Relaxed crystal structures

Y3Hf2N4 (C2/m), relaxed in r2SCAN:
{"group": "C2/m", "cell": {"a": 11.359, "b": 3.394, "c": 8.358, "beta": 122.84}, "sites": [["Y", "2a", 0, 0, 0], ["Y", "4i", 0.1917, 0, 0.7896], ["Hf", "4i", 0.3886, 0, 0.6135], ["N", "4i", 0.2024, 0, 0.3155], ["N", "4i", 0.4095, 0, 0.1138]]}

Sc3Ti2N4 (C2/m), relaxed in r2SCAN:
{"group": "C2/m", "cell": {"a": 10.489, "b": 3.141, "c": 7.707, "beta": 122.59}, "sites": [["Sc", "2a", 0, 0, 0], ["Sc", "4i", 0.1931, 0, 0.7936], ["Ti", "4i", 0.3858, 0, 0.6153], ["N", "4i", 0.2053, 0, 0.31], ["N", "4i", 0.4066, 0, 0.1103]]}

Hf5N4 (C2/m), relaxed in r2SCAN:
{"group": "C2/m", "cell": {"a": 10.591, "b": 3.194, "c": 7.854, "beta": 119.71}, "sites": [["Hf", "2a", 0, 0, 0], ["Hf", "4i", 0.1996, 0, 0.7977], ["Hf", "4i", 0.396, 0, 0.6017], ["N", "4i", 0.1982, 0, 0.2963], ["N", "4i", 0.3973, 0, 0.0929]]}

Ti5N4 (C2/m), relaxed in r2SCAN:
{"group": "C2/m", "cell": {"a": 9.93, "b": 3.002, "c": 7.331, "beta": 120.23}, "sites": [["Ti", "2a", 0, 0, 0], ["Ti", "4i", 0.2062, 0, 0.8064], ["Ti", "4i", 0.3943, 0, 0.6096], ["N", "4i", 0.2027, 0, 0.3025], ["N", "4i", 0.4003, 0, 0.1017]]}
